Relaxed structures: Pb on ZnS(001)

The contact is strained to fit the semiconductor's face, in one or more orientations, and the learned potential PET-MAD chose the terminations. DFT then relaxed each cell, with the semiconductor's middle held.

A periodic cell with two interfaces (Pb27S37Zn32), relaxed in r2SCAN:
96
Lattice="7.6198 0 0 0 7.6198 0 -0.1253 0.2675 39.1498" pbc="T T T"
S 0 1.905 0.673
S 3.81 1.905 0.673
S 0 5.715 0.673
S 3.81 5.715 0.673
Zn 1.905 1.905 2.021
Zn 5.715 1.905 2.021
Zn 1.905 5.715 2.021
Zn 5.715 5.715 2.021
S 1.905 3.81 3.368
S 5.715 3.81 3.368
S 1.905 7.62 3.368
S 5.715 7.62 3.368
Zn 0 3.81 4.715
Zn 3.81 3.81 4.715
Zn 0 7.62 4.715
Zn 3.81 7.62 4.715
S 0.002 1.896 6.063
S 3.804 1.896 6.062
S 0.005 5.724 6.062
S 3.807 5.724 6.064
Zn 1.904 1.849 7.423
Zn 5.711 1.895 7.409
Zn 5.718 5.723 7.41
Zn 1.904 5.767 7.424
S 1.904 3.807 8.682
S 5.714 3.808 8.727
S 5.714 7.619 8.773
S 1.903 7.618 8.863
Zn 0.049 3.803 10.036
Zn 3.759 3.809 10.036
Zn 3.863 7.603 10.202
Zn 7.563 7.632 10.204
S 3.932 1.966 11.465
S 7.542 1.978 11.503
S 3.882 5.637 11.498
S 7.501 5.646 11.464
Pb 5.714 3.82 12.82
Pb 1.949 2.166 13.27
Pb 1.865 5.46 13.281
Pb 6.482 6.228 16.043
Pb 1.873 7.636 15.968
Pb 5 1.501 16.142
Pb 0.214 3.102 16.262
Pb 3.606 4.554 16.287
Pb 2.664 2.264 18.485
Pb 1.223 5.294 18.508
Pb 7.301 0.668 18.562
Pb 5.771 3.8 18.594
Pb 4.264 6.947 18.57
Pb 4.923 1.599 21.042
Pb 3.465 4.632 21.15
Pb 6.49 6.015 21.236
Pb 0.255 3 21.387
Pb 1.927 7.734 21.463
Pb 2.93 2.479 23.547
Pb 6.91 0.779 23.582
Pb 1.234 5.25 23.57
Pb 4.367 6.475 23.709
Pb 5.863 3.733 24.329
S 1.248 1.094 25.961
Pb 0.403 3.835 26.909
Pb 3.62 0.271 26.95
Pb 3.657 4.087 27.06
Pb 6.855 0.288 27.442
S 3.687 2.157 29.007
S -0.084 5.863 29.008
S 3.683 6.008 29.01
S 7.496 2.233 29.132
Zn 5.625 5.968 30.349
Zn 1.812 2.138 30.405
Zn 5.56 2.216 30.414
Zn 1.787 5.98 30.373
S 1.793 0.245 31.748
S 5.596 0.266 31.712
S 1.788 4.07 31.728
S 5.573 4.105 31.75
Zn 3.703 0.262 33.088
Zn 7.492 0.267 33.083
Zn 3.671 4.082 33.099
Zn 7.501 4.077 33.083
S 3.685 2.172 34.435
S 7.495 2.172 34.435
S 3.685 5.982 34.435
S 7.495 5.982 34.435
Zn 1.78 2.172 35.782
Zn 5.59 2.172 35.782
Zn 1.78 5.982 35.782
Zn 5.59 5.982 35.782
S 1.78 0.268 37.129
S 5.59 0.268 37.129
S 1.78 4.077 37.129
S 5.59 4.077 37.129
Zn 3.685 0.268 38.476
Zn 7.495 0.268 38.476
Zn 3.685 4.077 38.476
Zn 7.495 4.077 38.476

A periodic cell with two interfaces (Pb38S54Zn48), relaxed in r2SCAN:
140
Lattice="3.8099 7.6198 0 -7.6198 7.6198 0 0.8985 -1.4006 37.9432" pbc="T T T"
S 0 1.905 0.673
S -3.81 5.715 0.673
S 0 5.715 0.673
S -3.81 9.525 0.673
S 0 9.525 0.673
S -3.81 13.335 0.673
Zn -1.905 1.905 2.021
Zn -5.715 5.715 2.021
Zn -1.905 5.715 2.021
Zn 1.905 5.715 2.021
Zn -5.715 9.525 2.021
Zn -1.905 9.525 2.021
S -1.905 3.81 3.368
S 1.905 3.81 3.368
S -5.715 7.62 3.368
S -1.905 7.62 3.368
S 1.905 7.62 3.368
S -1.905 11.43 3.368
Zn 0 0 4.715
Zn -3.81 3.81 4.715
Zn 0 3.81 4.715
Zn -3.81 7.62 4.715
Zn 0 7.62 4.715
Zn -3.81 11.43 4.715
S -3.807 9.525 6.048
S -0.002 1.906 6.061
S -3.814 5.711 6.07
S 0.001 5.714 6.064
S -0.004 9.531 6.066
S -3.806 13.334 6.069
Zn -1.907 1.917 7.415
Zn -5.716 5.71 7.43
Zn -1.902 5.696 7.413
Zn 1.903 5.725 7.417
Zn -5.706 9.506 7.391
Zn -1.915 9.556 7.406
S 1.932 3.787 8.729
S -1.93 7.633 8.72
S -1.892 3.811 8.787
S -5.713 7.625 8.767
S 1.896 7.634 8.751
S -1.924 11.433 8.8
Zn 0.005 0.049 10.114
Zn 0.071 3.689 10.098
Zn -3.816 3.768 10.13
Zn -3.794 7.645 10.101
Zn -0.059 7.699 10.062
Zn -3.85 11.457 10.158
S 0.097 5.708 11.312
S -0.124 1.879 11.537
S -3.855 5.74 11.454
S -3.788 9.52 11.479
S 0.145 9.518 11.511
S -3.913 13.384 11.48
Pb -1.781 4.952 13.048
Pb 1.717 7.098 13.047
Pb -5.785 9.168 13.328
Pb -1.765 9.837 13.325
Pb -5.79 5.792 13.372
S -1.135 7.272 14.319
Pb 1.956 4.251 15.333
Pb -1.049 2.575 15.54
Pb -3.606 7.348 15.64
Pb -3.765 4.195 16.548
Pb -0.681 5.736 16.877
Pb 2.362 7.214 16.87
Pb -3 10.396 16.903
Pb -6.106 9.023 17.308
Pb -2.486 13.397 18.4
Pb -0.246 8.804 18.482
Pb -1.076 2.798 18.79
Pb 2.055 4.366 18.759
Pb -3.264 7.338 18.853
Pb -3.759 4.26 20.138
Pb -0.659 5.752 20.428
Pb 2.25 7.529 20.436
Pb -2.938 10.352 20.354
Pb -5.929 8.855 20.785
Pb -2.728 13.486 21.919
Pb -0.24 8.658 22.322
Pb 2.103 4.182 22.356
Pb -3.222 7.102 22.361
Pb -1.18 3.137 22.502
Pb -4.218 4.141 23.341
Pb 2.547 7.412 23.819
Pb -5.092 9.107 24.049
Pb -0.402 5.85 24.358
Pb 0.037 2.451 25.656
Pb -6.524 6.354 25.94
Pb -2.555 10.013 25.875
Pb -3.238 6.187 25.997
Pb 0.699 9.708 26.014
Pb 1.194 5.225 27.009
S 0.862 0.629 27.828
S -2.901 4.187 27.838
S -2.887 11.912 27.835
S -2.902 8.157 27.879
S 0.871 7.834 27.957
Zn -0.832 4.334 29.013
Zn 2.862 4.349 29.224
Zn 2.812 8.118 29.209
Zn -4.854 8.168 29.155
Zn -0.98 11.906 29.189
Zn -1.024 8.074 29.264
S -0.985 2.448 30.481
S -1.019 6.149 30.546
S -4.817 6.233 30.5
S -4.837 10.058 30.526
S 2.814 6.223 30.574
S -1.004 10.013 30.554
Zn 0.874 2.413 31.879
Zn -2.926 6.211 31.876
Zn 0.879 6.217 31.888
Zn -2.916 10.031 31.883
Zn 0.929 10.037 31.865
Zn -2.88 13.837 31.888
S 0.899 0.504 33.229
S -2.911 4.314 33.229
S 0.899 4.314 33.229
S -2.911 8.124 33.229
S 0.899 8.124 33.229
S -2.911 11.934 33.229
Zn -1.006 4.314 34.576
Zn 2.803 4.314 34.576
Zn -4.816 8.124 34.576
Zn -1.006 8.124 34.576
Zn 2.804 8.124 34.576
Zn -1.006 11.934 34.576
S -1.006 2.409 35.923
S -4.816 6.219 35.923
S -1.006 6.219 35.923
S 2.803 6.219 35.923
S -4.816 10.029 35.923
S -1.006 10.029 35.923
Zn 0.899 2.409 37.27
Zn -2.911 6.219 37.27
Zn 0.899 6.219 37.27
Zn -2.911 10.029 37.27
Zn 0.899 10.029 37.27
Zn -2.911 13.839 37.27
